Relaxed structures: P4/mbm Nb3Si2(111) on Fm-3m K2O(110)

2 cells of Nb3Si2(111) on 4 of K2O(110), with [10-1] along [1-1-2]; the film is strained by +3.6% and −2.4% in the plane and −0.3% along its normal. The learned potential PET-MAD placed the film on the substrate, for up to three pairs of terminations. DFT then relaxed up to 6 Å on each side of the interface, with the rest of the substrate held and the rest of the film rigid, and the same atoms of each slab alone.

The interface (72 K, 60 Nb, 36 O and 40 Si atoms), relaxed in r2SCAN+rVV10:
208
Lattice="4.477 6.3315 0 -13.4311 6.3315 0 0 0 48" pbc="T T F"
K -2.238 1.493 7.125
K -6.712 4.839 7.123
K -2.235 4.839 7.123
K 2.242 4.839 7.123
K -11.192 7.825 7.125
K -6.715 7.825 7.125
K -2.238 7.825 7.125
K -6.712 11.17 7.123
O -8.957 6.33 7.402
O -4.48 6.33 7.402
O -0.002 6.33 7.402
O 4.475 6.33 7.402
O -2.243 3.165 9.316
O 2.234 3.165 9.316
O -6.72 9.497 9.316
O -2.243 9.497 9.316
K -0.002 1.598 9.449
K -8.956 7.929 9.449
K -4.479 7.929 9.449
K -0.002 7.929 9.449
K -8.953 4.733 9.453
K -4.476 4.733 9.453
K 0.001 4.733 9.453
K -8.953 11.064 9.453
O 0 0 11.665
K -2.239 1.583 11.665
K -6.716 4.749 11.665
K -2.239 4.749 11.665
K 2.239 4.749 11.665
O -8.954 6.331 11.665
O -4.477 6.332 11.665
O 0 6.332 11.665
K -11.193 7.914 11.665
K -6.716 7.914 11.665
K -2.239 7.914 11.665
K -6.716 11.08 11.665
K 0 1.583 13.903
O -6.716 3.166 13.903
O -2.239 3.166 13.903
O 2.239 3.166 13.903
K -8.954 4.749 13.903
K -4.477 4.749 13.903
K 0 4.749 13.903
K -8.954 7.914 13.903
K -4.477 7.914 13.903
K 0 7.914 13.903
O -6.716 9.497 13.903
K -8.954 11.08 13.903
O 0 0 16.142
K -2.239 1.583 16.142
K -6.716 4.749 16.142
K -2.239 4.749 16.142
K 2.239 4.749 16.142
O -8.954 6.331 16.142
O -4.477 6.332 16.142
O 0 6.332 16.142
K -11.193 7.914 16.142
K -6.716 7.914 16.142
K -2.239 7.914 16.142
K -6.716 11.08 16.142
K 0 1.583 18.38
O -6.716 3.166 18.38
O -2.239 3.166 18.38
O 2.239 3.166 18.38
K -8.954 4.749 18.38
K -4.477 4.749 18.38
K 0 4.749 18.38
K -8.954 7.914 18.38
K -4.477 7.914 18.38
K 0 7.914 18.38
O -6.716 9.497 18.38
K -8.954 11.08 18.38
K -6.722 4.8 20.447
O -4.514 6.391 20.419
K -2.306 1.576 20.604
K -2.254 4.785 20.551
O -8.944 6.323 20.566
K -2.186 7.919 20.583
K 2.301 4.746 20.709
O 0.011 6.328 20.68
K -6.923 7.957 20.688
K -6.721 11.143 20.73
O -0.004 0.027 20.752
K -11.001 7.944 20.826
K -4.531 8.245 22.387
K -4.56 4.819 22.497
K -0.067 1.762 22.685
O -6.712 3.289 22.67
O -2.202 3.182 22.822
K -0.093 4.868 22.817
K -8.648 5.054 22.843
K -0.035 8.125 23.01
O 2.09 3.303 23.107
O -6.618 10.021 23.213
K -8.894 11.297 23.208
O -4.388 6.567 24.192
K -9.088 8.523 24.256
K -2.465 5.046 24.777
K -2.678 8.303 24.936
K -6.013 8.184 25.134
K 1.812 5.013 25.21
K -10.391 5.336 25.376
O -0.276 6.789 25.447
K -6.077 5.083 25.472
K 0.947 1.991 25.593
K -2.422 1.893 25.661
O -8.223 6.653 25.939
O 3.9 6.269 25.96
Nb -0.634 6.788 27.317
Si -9.924 9.333 27.511
Si -3.178 6.153 27.595
Nb -7.447 9.958 27.601
Nb -8.314 7.146 27.751
Nb -9.369 12.048 27.774
Nb -1.667 4.099 28.431
Nb -2.847 8.7 28.398
Nb -4.484 4.004 28.486
Nb 1.363 4.125 28.504
Nb -11.183 7.178 28.526
Nb -5.334 7.257 28.538
Si -0.179 1.944 28.702
Si -6.904 5.038 28.75
Nb 1.861 7.526 29.286
Nb -4.924 10.676 29.257
Si -0.107 5.761 29.716
Si -0.663 8.111 29.654
Si -6.912 8.836 29.718
Si -7.462 11.31 29.683
Nb -2.625 6.329 30.18
Nb -9.355 9.483 30.163
Si 1.588 2.439 30.425
Si -5.124 5.568 30.446
Nb -6.578 3.392 31.119
Nb -3.633 3.467 31.08
Nb -0.689 3.55 31.11
Nb 1.997 5.066 31.055
Nb -10.344 6.648 31.056
Nb -7.399 6.664 31.121
Nb -4.753 8.232 31.082
Nb 0.148 0.295 31.151
Si -2.161 1.357 31.772
Si -8.878 4.53 31.755
Nb -0.143 6.974 32.07
Nb -6.849 10.126 32.055
Si -2.102 5.176 32.513
Si -2.643 7.563 32.516
Si -8.821 8.337 32.488
Si -9.355 10.736 32.49
Nb -4.613 5.769 32.95
Nb -11.329 8.935 32.95
Si -0.354 1.89 33.226
Si -7.07 5.056 33.226
Nb -5.595 2.93 33.906
Nb -2.648 2.983 33.9
Nb 0.001 4.511 33.905
Nb 2.649 6.042 33.909
Nb -12.311 6.095 33.906
Nb -9.364 6.148 33.9
Nb -6.715 7.677 33.905
Nb -4.067 9.208 33.909
Si 0.355 7.133 34.584
Si -6.361 10.298 34.584
Nb -2.102 6.42 34.858
Nb -8.817 9.586 34.858
Si 2.112 3.857 35.306
Si -4.077 4.61 35.315
Si -4.603 7.023 35.306
Si -10.793 7.776 35.315
Nb 0.127 2.049 35.737
Nb -6.588 5.214 35.737
Si -2.327 1.32 36.003
Si -9.043 4.486 36.003
Nb -4.619 2.414 36.688
Nb -1.984 3.967 36.721
Nb 0.678 5.492 36.709
Nb 3.617 5.528 36.726
Nb -11.335 5.58 36.688
Nb -8.699 7.132 36.721
Nb -6.037 8.658 36.709
Nb -3.099 8.694 36.726
Si -1.581 6.597 37.449
Si -8.297 9.762 37.449
Nb -4.074 5.864 37.643
Nb -10.789 9.03 37.643
Si 0.123 3.291 38.077
Si -6.053 4.051 38.074
Si -6.593 6.456 38.077
Si -12.769 7.217 38.074
Nb -1.905 1.48 38.489
Nb -8.621 4.645 38.489
Si 0.214 7.096 39.342
Si -6.501 10.262 39.342
Nb -1.349 4.866 39.446
Nb -8.065 8.032 39.446
Nb -2.182 8.23 39.443
Nb -8.898 11.396 39.443
Nb -3.943 3.442 39.502
Nb 1.691 4.934 39.505
Nb -10.659 6.608 39.502
Nb -5.025 8.099 39.505
Nb 0.569 2.108 40.299
Nb -6.146 5.273 40.299
Si -3.595 6.019 40.297
Si -10.311 9.185 40.297
Si -1.892 2.707 40.905
Si -8.608 5.872 40.905
Si 3.106 6.705 40.881
Si -3.61 9.871 40.881

The strained slab of P4/mbm Nb3Si2(111) alone (60 Nb and 40 Si atoms), relaxed in r2SCAN+rVV10:
100
Lattice="4.477 6.3315 0 -13.4311 6.3315 0 0 0 26.88" pbc="T T F"
Si -3.21 6.123 6.744
Si -9.926 9.289 6.744
Nb -0.723 6.836 6.792
Nb -7.439 10.004 6.792
Nb 3.866 5.513 7.602
Nb -2.85 8.679 7.602
Nb -4.532 4.002 7.732
Nb -1.736 4.079 7.66
Nb 1.319 4.094 7.715
Nb -11.248 7.167 7.732
Nb -8.452 7.245 7.66
Nb -5.396 7.26 7.715
Si -0.241 1.879 7.801
Si -6.956 5.045 7.801
Nb 1.813 7.506 8.511
Nb -4.903 10.672 8.511
Si -0.162 5.729 8.973
Si -0.709 8.121 8.964
Si -6.877 8.895 8.972
Si -7.424 11.287 8.964
Nb -2.685 6.324 9.409
Nb -9.4 9.49 9.409
Si 1.526 2.416 9.659
Si -5.189 5.582 9.659
Nb -3.674 3.483 10.326
Nb 1.939 5.059 10.328
Nb -10.389 6.649 10.326
Nb -4.777 8.224 10.327
Nb 0.099 0.228 10.381
Nb -6.617 3.394 10.38
Nb -0.735 3.547 10.353
Nb -7.451 6.713 10.353
Si -2.199 1.362 11.012
Si -8.915 4.528 11.012
Nb -0.176 6.959 11.319
Nb -6.892 10.125 11.319
Si -2.147 5.173 11.754
Si -2.686 7.556 11.761
Si -8.863 8.339 11.754
Si -9.401 10.722 11.761
Nb -4.656 5.763 12.2
Nb -11.372 8.929 12.2
Si -0.397 1.884 12.476
Si -7.112 5.049 12.476
Nb -2.691 2.976 13.149
Nb -9.406 6.142 13.149
Nb -5.638 2.923 13.155
Nb -0.042 4.505 13.155
Nb 2.606 6.036 13.159
Nb -12.354 6.089 13.155
Nb -6.758 7.67 13.155
Nb -4.11 9.201 13.159
Si 0.312 7.126 13.834
Si -6.403 10.292 13.834
Nb -2.145 6.414 14.108
Nb -8.86 9.58 14.108
Si 2.069 3.851 14.556
Si -4.12 4.603 14.565
Si -4.646 7.016 14.556
Si -10.835 7.769 14.565
Nb 0.085 2.042 14.986
Nb -6.631 5.208 14.986
Si -2.37 1.314 15.253
Si -9.085 4.48 15.253
Nb -4.662 2.408 15.937
Nb -11.377 5.573 15.937
Nb -2.027 3.96 15.971
Nb 0.636 5.486 15.959
Nb 3.574 5.522 15.976
Nb -8.742 7.126 15.971
Nb -6.08 8.651 15.959
Nb -3.142 8.688 15.976
Si -1.624 6.59 16.699
Si -8.339 9.756 16.699
Nb -4.117 5.858 16.892
Nb -10.832 9.024 16.892
Si 0.62 0.879 17.324
Si 0.08 3.284 17.327
Si -6.096 4.045 17.324
Si -6.636 6.45 17.327
Nb -1.948 1.473 17.739
Nb -8.663 4.639 17.739
Si 0.172 7.09 18.592
Si -6.544 10.256 18.592
Nb -1.392 4.86 18.696
Nb -8.108 8.026 18.696
Nb -2.225 8.224 18.692
Nb -8.941 11.389 18.692
Nb -3.986 3.436 18.752
Nb 1.648 4.927 18.754
Nb -10.702 6.601 18.752
Nb -5.068 8.093 18.754
Nb 0.526 2.101 19.549
Nb -6.189 5.267 19.549
Si -3.638 6.013 19.546
Si -10.354 9.179 19.546
Si 3.063 6.698 20.131
Si -3.653 9.864 20.131
Si -1.935 2.7 20.155
Si -8.65 5.866 20.155

The interface (72 K, 60 Nb, 36 O and 40 Si atoms), relaxed in r2SCAN+rVV10:
208
Lattice="4.477 6.3315 0 -13.4311 6.3315 0 0 0 48" pbc="T T F"
K -2.238 1.493 7.159
K -6.712 4.839 7.157
K -2.235 4.839 7.157
K 2.242 4.839 7.157
K -11.192 7.825 7.159
K -6.715 7.825 7.159
K -2.238 7.825 7.159
K -6.712 11.17 7.157
O -8.957 6.33 7.436
O -4.48 6.33 7.436
O -0.002 6.33 7.436
O 4.475 6.33 7.436
O -2.243 3.165 9.35
O 2.234 3.165 9.35
O -6.72 9.497 9.35
O -2.243 9.497 9.35
K -0.002 1.598 9.483
K -8.953 4.733 9.487
K -4.476 4.733 9.487
K 0.001 4.733 9.487
K -8.956 7.929 9.483
K -4.479 7.929 9.483
K -0.002 7.929 9.483
K -8.953 11.064 9.487
O 0 0 11.699
K -2.239 1.583 11.699
K -6.716 4.749 11.699
K -2.239 4.749 11.699
K 2.239 4.749 11.699
O -8.954 6.331 11.699
O -4.477 6.332 11.699
O 0 6.332 11.699
K -11.193 7.914 11.699
K -6.716 7.914 11.699
K -2.239 7.914 11.699
K -6.716 11.08 11.699
K 0 1.583 13.937
O -6.716 3.166 13.937
O -2.239 3.166 13.937
O 2.239 3.166 13.937
K -8.954 4.749 13.937
K -4.477 4.749 13.937
K 0 4.749 13.937
K -8.954 7.914 13.937
K -4.477 7.914 13.937
K 0 7.914 13.937
O -6.716 9.497 13.937
K -8.954 11.08 13.937
O 0 0 16.176
K -2.239 1.583 16.176
K -6.716 4.749 16.176
K -2.239 4.749 16.176
K 2.239 4.749 16.176
O -8.954 6.331 16.176
O -4.477 6.332 16.176
O 0 6.332 16.176
K -11.193 7.914 16.176
K -6.716 7.914 16.176
K -2.239 7.914 16.176
K -6.716 11.08 16.176
K 0 1.583 18.414
O -6.716 3.166 18.414
O -2.239 3.166 18.414
O 2.239 3.166 18.414
K -8.954 4.749 18.414
K -4.477 4.749 18.414
K 0 4.749 18.414
K -8.954 7.914 18.414
K -4.477 7.914 18.414
K 0 7.914 18.414
O -6.716 9.497 18.414
K -8.954 11.08 18.414
O -4.515 6.328 20.512
K -2.193 1.549 20.577
K 2.197 4.727 20.587
K -2.276 4.762 20.576
K -2.262 7.889 20.55
K -6.824 4.764 20.716
O 0.019 6.301 20.669
O -8.961 6.414 20.74
K -11.12 7.886 20.65
K -6.793 7.926 20.687
O -8.937 12.606 20.718
K -6.53 11.05 20.866
K -4.451 7.896 22.649
O -2.106 3.093 22.689
K -4.462 4.682 22.693
K -0.063 7.976 22.727
K -9.099 10.857 22.716
K 0.149 1.536 22.816
K -0.089 4.705 22.785
O -2.154 9.361 22.751
O 2.133 3.165 22.891
O -6.86 9.446 23.071
K -8.913 7.686 23.254
K -8.571 4.35 23.825
O -4.07 6.28 24.523
K -2.248 1.415 24.602
K -2.168 7.842 25.137
K -7.432 10.844 25.229
K 1.9 4.369 25.271
K -2.155 4.761 25.263
K -6.088 7.75 25.327
O 3.915 6.116 25.693
O 0.31 6.582 25.729
O -8.017 5.971 25.788
K -5.523 4.808 26.008
K -11.966 7.769 26.175
Si -8.771 5.58 27.189
Si 3.277 6.203 27.262
Si -3.654 9.442 27.448
Si -1.805 2.322 27.468
Nb 0.627 6.83 27.588
Si -8.59 9.319 28.001
Si -1.928 6.136 28.143
Nb -6.046 10.081 28.112
Nb -0.417 4.059 28.82
Nb -1.57 8.739 28.827
Nb 2.62 4.168 28.893
Nb -7.171 7.246 28.924
Nb -8.223 11.9 28.948
Nb -3.28 3.939 28.954
Nb -9.954 7.104 28.966
Nb -4.132 7.31 28.969
Si -5.637 5.084 29.237
Si 1.107 1.946 29.286
Nb -1.297 1.176 29.803
Nb -8.038 4.367 29.805
Si 1.13 5.75 30.162
Si 0.576 8.083 30.159
Si -5.584 8.896 30.297
Si -6.093 11.294 30.309
Nb -1.364 6.322 30.701
Nb -8.076 9.493 30.692
Si -3.851 5.581 30.928
Si -10.555 8.77 30.926
Nb -5.297 3.411 31.637
Nb -2.361 3.455 31.581
Nb 0.596 3.549 31.606
Nb 3.218 5.053 31.624
Nb -9.066 6.661 31.631
Nb -6.135 6.681 31.626
Nb -3.472 8.22 31.621
Nb -12.011 6.606 31.659
Si -0.89 1.36 32.303
Si -7.602 4.522 32.312
Nb 1.138 6.962 32.569
Nb -5.575 10.124 32.611
Si -0.831 5.164 33.033
Si -1.357 7.577 33.024
Si -7.546 8.329 33.033
Si -8.073 10.743 33.024
Nb -3.334 5.767 33.477
Nb -10.049 8.933 33.477
Si 0.926 1.888 33.752
Si -5.79 5.053 33.752
Nb -4.316 2.927 34.432
Nb -1.368 2.98 34.426
Nb 1.28 4.509 34.431
Nb 3.928 6.04 34.435
Nb -11.031 6.093 34.432
Nb -8.084 6.146 34.426
Nb -5.435 7.675 34.431
Nb -2.787 9.206 34.435
Si 1.635 7.13 35.11
Si -5.081 10.296 35.11
Nb -0.822 6.418 35.385
Nb -7.538 9.584 35.385
Si -2.803 4.618 35.828
Si -3.344 7.003 35.828
Si -9.518 7.784 35.828
Si -10.06 10.169 35.828
Nb 1.404 2.033 36.254
Nb -5.311 5.199 36.254
Si -1.049 1.32 36.557
Si -7.765 4.486 36.557
Nb -3.33 2.426 37.235
Nb 1.96 5.484 37.245
Nb -10.046 5.592 37.235
Nb -4.756 8.649 37.245
Nb -0.718 3.955 37.252
Nb -7.433 7.12 37.252
Nb -1.829 8.69 37.255
Nb -8.545 11.856 37.255
Si -0.313 6.593 37.933
Si -7.029 9.758 37.933
Nb -2.815 5.855 38.174
Nb -9.531 9.021 38.174
Si 1.377 3.269 38.579
Si -4.792 4.042 38.596
Si -5.339 6.435 38.579
Si -11.508 7.207 38.596
Nb -0.579 1.492 39.053
Nb -7.294 4.657 39.053
Si 1.464 7.111 39.719
Si -5.252 10.276 39.719
Nb -0.097 4.907 39.873
Nb 2.941 4.888 39.924
Nb -6.813 8.073 39.873
Nb -3.775 8.054 39.924
Nb -0.959 8.168 39.875
Nb -7.675 11.334 39.875
Nb -2.683 3.5 39.974
Nb -9.398 6.666 39.974
Nb -4.8 5.314 40.745
Nb -11.515 8.479 40.745
Si -2.288 6.033 40.858
Si -9.004 9.198 40.858

The strained slab of P4/mbm Nb3Si2(111) alone (60 Nb and 40 Si atoms), relaxed in r2SCAN+rVV10:
100
Lattice="4.477 6.3315 0 -13.4311 6.3315 0 0 0 26.88" pbc="T T F"
Si -1.863 2.289 6.728
Si -8.579 5.455 6.728
Si 3.126 6.285 6.715
Si -3.59 9.451 6.715
Si -1.881 6.142 7.339
Nb 0.677 6.908 7.334
Si -8.597 9.308 7.339
Nb -6.038 10.074 7.334
Nb -0.466 4.034 8.12
Nb -7.181 7.2 8.12
Nb -1.551 8.73 8.134
Nb -8.267 11.896 8.134
Nb -3.285 3.918 8.222
Nb 2.576 4.139 8.202
Nb -10.001 7.084 8.222
Nb -4.14 7.305 8.202
Si 1.052 1.899 8.359
Si -5.664 5.065 8.359
Nb -1.342 1.169 9.134
Nb -8.058 4.334 9.134
Si 1.097 5.705 9.549
Si -5.619 8.871 9.549
Si 0.565 8.108 9.565
Si -6.151 11.274 9.565
Nb -1.394 6.321 9.991
Nb -8.11 9.487 9.991
Si -3.898 5.573 10.182
Si -10.613 8.739 10.182
Nb -5.322 3.421 10.946
Nb -2.377 3.481 10.904
Nb 0.556 3.522 10.911
Nb 3.218 5.032 10.909
Nb -12.037 6.587 10.946
Nb -9.093 6.647 10.904
Nb -6.16 6.687 10.911
Nb -3.497 8.198 10.909
Si -0.91 1.351 11.622
Si -7.625 4.516 11.622
Nb 1.117 6.949 11.889
Nb -5.598 10.115 11.889
Si -0.857 5.155 12.327
Si -1.383 7.568 12.317
Si -7.572 8.321 12.327
Si -8.099 10.734 12.317
Nb -3.36 5.758 12.77
Nb -10.075 8.924 12.77
Si 0.9 1.879 13.046
Si -5.816 5.045 13.046
Nb -4.342 2.919 13.726
Nb -1.394 2.972 13.72
Nb 1.254 4.5 13.725
Nb 3.902 6.031 13.729
Nb -11.057 6.084 13.726
Nb -8.11 6.138 13.72
Nb -5.461 7.666 13.725
Nb -2.813 9.197 13.729
Si 1.608 7.122 14.404
Si -5.107 10.287 14.404
Nb -0.848 6.41 14.678
Nb -7.564 9.575 14.678
Si -2.829 4.609 15.122
Si -3.37 6.995 15.121
Si -9.544 7.775 15.122
Si -10.086 10.16 15.121
Nb 1.378 2.025 15.548
Nb -5.337 5.191 15.548
Si -1.075 1.311 15.851
Si -7.791 4.477 15.851
Nb -3.357 2.418 16.528
Nb -0.744 3.946 16.546
Nb 1.934 5.475 16.539
Nb -10.072 5.583 16.528
Nb -7.459 7.112 16.546
Nb -4.782 8.641 16.539
Nb -1.855 8.682 16.549
Nb -8.571 11.847 16.549
Si -0.339 6.584 17.227
Si -7.055 9.75 17.227
Nb -2.842 5.846 17.468
Nb -9.557 9.012 17.468
Si 1.351 3.261 17.873
Si -4.818 4.033 17.89
Si -5.365 6.426 17.873
Si -11.534 7.199 17.89
Nb -0.605 1.483 18.346
Nb -7.321 4.649 18.346
Si 1.438 7.102 19.013
Si -5.278 10.268 19.013
Nb -0.123 4.899 19.167
Nb 2.915 4.879 19.218
Nb -3.801 8.045 19.218
Nb -6.839 8.065 19.167
Nb -0.985 8.159 19.168
Nb -7.701 11.325 19.168
Nb -2.709 3.492 19.267
Nb -9.424 6.657 19.267
Nb -4.826 5.305 20.039
Nb -11.541 8.471 20.039
Si -2.314 6.024 20.152
Si -9.03 9.19 20.152

The interface (72 K, 60 Nb, 36 O and 40 Si atoms), relaxed in r2SCAN+rVV10:
208
Lattice="4.477 6.3315 0 -13.4311 6.3315 0 0 0 48" pbc="T T F"
K -2.238 1.493 7.181
K -6.712 4.839 7.179
K -2.235 4.839 7.179
K 2.242 4.839 7.179
K -11.192 7.825 7.181
K -6.715 7.825 7.181
K -2.238 7.825 7.181
K -6.712 11.17 7.179
O -8.957 6.33 7.458
O -4.48 6.33 7.458
O -0.002 6.33 7.458
O 4.475 6.33 7.458
O -2.243 3.165 9.372
O 2.234 3.165 9.372
O -6.72 9.497 9.372
O -2.243 9.497 9.372
K -0.002 1.598 9.505
K -8.953 4.733 9.509
K -4.476 4.733 9.509
K 0.001 4.733 9.509
K -8.956 7.929 9.505
K -4.479 7.929 9.505
K -0.002 7.929 9.505
K -8.953 11.064 9.509
O 0 0 11.721
K -2.239 1.583 11.721
K -6.716 4.749 11.721
K -2.239 4.749 11.721
K 2.239 4.749 11.721
O -8.954 6.331 11.721
O -4.477 6.332 11.721
O 0 6.332 11.721
K -11.193 7.914 11.721
K -6.716 7.914 11.721
K -2.239 7.914 11.721
K -6.716 11.08 11.721
K 0 1.583 13.959
O -6.716 3.166 13.959
O -2.239 3.166 13.959
O 2.239 3.166 13.959
K -8.954 4.749 13.959
K -4.477 4.749 13.959
K 0 4.749 13.959
K -8.954 7.914 13.959
K -4.477 7.914 13.959
K 0 7.914 13.959
O -6.716 9.497 13.959
K -8.954 11.08 13.959
O 0 0 16.198
K -2.239 1.583 16.198
K -6.716 4.749 16.198
K -2.239 4.749 16.198
K 2.239 4.749 16.198
O -8.954 6.331 16.198
O -4.477 6.332 16.198
O 0 6.332 16.198
K -11.193 7.914 16.198
K -6.716 7.914 16.198
K -2.239 7.914 16.198
K -6.716 11.08 16.198
K 0 1.583 18.436
O -6.716 3.166 18.436
O -2.239 3.166 18.436
O 2.239 3.166 18.436
K -8.954 4.749 18.436
K -4.477 4.749 18.436
K 0 4.749 18.436
K -8.954 7.914 18.436
K -4.477 7.914 18.436
K 0 7.914 18.436
O -6.716 9.497 18.436
K -8.954 11.08 18.436
O -8.992 6.351 20.49
K -6.647 4.659 20.635
K -6.765 7.848 20.61
K -11.185 7.988 20.559
K -6.816 11.089 20.637
K -2.306 4.696 20.711
K 2.267 4.85 20.721
K -2.216 7.802 20.665
O -4.51 6.224 20.772
O -0.026 6.289 20.774
O -13.358 6.413 20.796
K -2.137 1.591 20.875
K -8.959 4.648 22.447
K -9.014 8.015 22.708
K -4.635 7.889 22.834
O -6.703 9.439 22.792
O 2.215 3.473 22.903
K -0.176 4.607 22.93
O -2.266 9.194 22.861
O -2.371 3.174 23.112
K -4.569 4.595 23.102
K 0.025 7.84 23.094
K 0.839 1.41 23.206
K -8.909 11.022 23.17
O -8.838 6.207 24.349
K -7.136 4.487 24.902
K -1.704 1.357 24.999
K -2.459 7.386 25.049
K -6.231 10.87 24.983
K -6.998 7.746 25.288
K 1.778 4.52 25.378
O -12.648 6.304 25.351
O 0.258 6.798 25.698
O -5.027 5.934 25.907
K -2.99 4.013 26.051
K -10.135 7.322 26.141
Si -8.479 12.384 26.977
Si -5.904 2.979 27.398
Nb 0.04 7.139 27.541
Nb -5.51 5.695 27.737
Nb 0.909 2.472 28.222
Nb -6.881 10.357 28.246
Nb -1.418 0.905 28.292
Nb -8.111 4.091 28.27
Nb -2.81 7.253 28.316
Nb -9.613 10.384 28.273
Si -5.245 8.297 28.42
Si 1.442 5.11 28.567
Nb -7.626 7.54 29.045
Nb -0.96 4.399 29.06
Si -3.044 2.583 29.245
Si -9.685 5.795 29.236
Si -3.546 4.95 29.298
Si -10.232 8.112 29.296
Nb -12.2 6.335 29.805
Nb -5.485 3.178 29.941
Si 3.212 5.597 30.226
Si -3.5 8.775 30.21
Nb -0.916 1.931 30.822
Nb -7.601 5.09 30.788
Nb -2.024 6.644 30.825
Nb -8.729 9.813 30.823
Nb -5.777 9.886 30.823
Nb 1.746 3.413 30.857
Nb -4.926 6.602 30.887
Nb 0.936 6.718 30.852
Si -0.551 4.548 31.529
Si -7.255 7.697 31.521
Nb -2.998 3.807 31.776
Nb -9.718 6.974 31.761
Si -5.493 4.424 32.227
Si -12.213 7.577 32.209
Si -0.477 8.351 32.228
Si -7.184 11.526 32.212
Nb 3.739 5.792 32.701
Nb -2.978 8.97 32.7
Si 1.272 5.071 32.948
Si -5.444 8.236 32.948
Nb -2.851 1.36 33.627
Nb -0.203 2.891 33.631
Nb -9.566 4.526 33.627
Nb -6.918 6.057 33.631
Nb -3.969 6.11 33.628
Nb -1.022 6.163 33.621
Nb -10.685 9.276 33.628
Nb -7.738 9.329 33.621
Si -2.496 3.982 34.306
Si -9.212 7.148 34.306
Nb -4.953 3.27 34.58
Nb -11.668 6.435 34.58
Si -0.739 0.706 35.028
Si -7.455 3.872 35.028
Si -2.451 7.79 35.037
Si -9.167 10.956 35.037
Nb 1.762 5.228 35.481
Nb -4.954 8.394 35.481
Si -0.69 4.505 35.727
Si -7.406 7.671 35.727
Nb -2.195 2.329 36.432
Nb -8.91 5.494 36.432
Nb -3.007 5.59 36.41
Nb -9.723 8.755 36.41
Nb 0.751 2.384 36.473
Nb -5.965 5.549 36.473
Nb -0.368 7.128 36.467
Nb -7.083 10.294 36.467
Si -4.526 3.412 37.12
Si -11.241 6.577 37.12
Nb -2.473 9.036 37.388
Nb -9.188 12.202 37.388
Si 2.294 4.064 37.824
Si 1.75 6.473 37.828
Si -4.421 7.23 37.824
Si -4.966 9.639 37.828
Nb -0.236 4.672 38.237
Nb -6.951 7.837 38.237
Si -2.708 3.93 38.492
Si -9.424 7.096 38.492
Nb -5.029 5.044 39.169
Nb 0.26 8.063 39.181
Nb -11.745 8.209 39.169
Nb -6.455 11.229 39.181
Nb -1.217 1.864 39.316
Nb -7.932 5.03 39.316
Nb -2.317 6.563 39.276
Nb -9.032 9.729 39.276
Nb 2.239 5.313 40.04
Nb -4.476 8.478 40.04
Si -1.977 9.213 40.049
Si -8.692 12.379 40.049
Si 0.296 3.561 40.687
Si -0.245 5.895 40.713
Si -6.42 6.726 40.687
Si -6.96 9.061 40.713
Nb -2.224 4.164 40.839
Nb -8.94 7.329 40.839

The strained slab of P4/mbm Nb3Si2(111) alone (60 Nb and 40 Si atoms), relaxed in r2SCAN+rVV10:
100
Lattice="4.477 6.3315 0 -13.4311 6.3315 0 0 0 26.88" pbc="T T F"
Si -5.998 2.994 6.656
Si -12.713 6.159 6.655
Nb 0.96 2.394 7.483
Nb -5.756 5.56 7.483
Nb -0.115 7.234 7.526
Nb -6.831 10.4 7.526
Nb -2.867 7.271 7.647
Nb -9.583 10.437 7.647
Nb -1.443 0.892 7.658
Nb -8.159 4.058 7.658
Si 1.422 5.078 7.77
Si -5.294 8.243 7.77
Nb -0.963 4.383 8.446
Nb -7.678 7.549 8.446
Si -3.003 2.627 8.659
Si -3.543 4.955 8.655
Si -9.719 5.793 8.659
Si -10.258 8.121 8.655
Nb -5.521 3.174 9.274
Nb -12.236 6.34 9.274
Si 3.176 5.59 9.593
Si -3.54 8.756 9.593
Nb -0.928 1.922 10.213
Nb 1.739 3.395 10.243
Nb -7.644 5.087 10.213
Nb -4.977 6.561 10.243
Nb -2.04 6.643 10.195
Nb 0.908 6.73 10.211
Nb -8.755 9.809 10.195
Nb -5.807 9.896 10.211
Si -0.568 4.539 10.911
Si -7.283 7.705 10.911
Nb -3.028 3.809 11.158
Nb -9.743 6.974 11.158
Si -5.515 4.411 11.616
Si -12.231 7.577 11.616
Si -0.491 8.353 11.611
Si -7.207 11.518 11.611
Nb 3.717 5.787 12.084
Nb -2.998 8.953 12.084
Si 1.254 5.065 12.335
Si -5.462 8.231 12.335
Nb -2.869 1.355 13.014
Nb -0.221 2.886 13.018
Nb -9.584 4.521 13.014
Nb -6.936 6.052 13.018
Nb -3.987 6.105 13.015
Nb -1.04 6.158 13.008
Nb -10.703 9.271 13.015
Nb -7.756 9.324 13.008
Si -2.515 3.977 13.693
Si -9.23 7.142 13.693
Nb -4.971 3.264 13.967
Nb -11.687 6.43 13.967
Si -0.757 0.701 14.415
Si -7.473 3.867 14.415
Si -2.469 7.785 14.424
Si -9.185 10.951 14.424
Nb 1.743 5.223 14.868
Nb -4.972 8.388 14.868
Si -0.709 4.5 15.114
Si -7.424 7.666 15.114
Nb -2.213 2.323 15.819
Nb -8.928 5.489 15.819
Nb -3.026 5.584 15.797
Nb -9.741 8.75 15.797
Nb 0.733 2.378 15.86
Nb -5.983 5.544 15.86
Nb -0.386 7.122 15.854
Nb -7.102 10.288 15.854
Si -4.544 3.406 16.507
Si -11.26 6.572 16.507
Nb -2.491 9.031 16.775
Nb -9.207 12.197 16.775
Si 2.276 4.059 17.211
Si 1.731 6.468 17.215
Si -4.44 7.225 17.211
Si -4.984 9.633 17.215
Nb -0.254 4.666 17.624
Nb -6.969 7.832 17.624
Si -2.727 3.925 17.879
Si -9.442 7.091 17.879
Nb -5.048 5.038 18.556
Nb 0.242 8.057 18.568
Nb -11.763 8.204 18.556
Nb -6.474 11.223 18.568
Nb -1.235 1.859 18.703
Nb -7.95 5.025 18.703
Nb -2.335 6.558 18.663
Nb -9.05 9.724 18.663
Nb 2.221 5.307 19.427
Nb -4.495 8.473 19.427
Si -1.995 9.208 19.436
Si -8.71 12.374 19.436
Si 0.278 3.555 20.074
Si -0.263 5.89 20.1
Si -6.438 6.721 20.074
Si -6.979 9.056 20.1
Nb -2.242 4.158 20.226
Nb -8.958 7.324 20.226
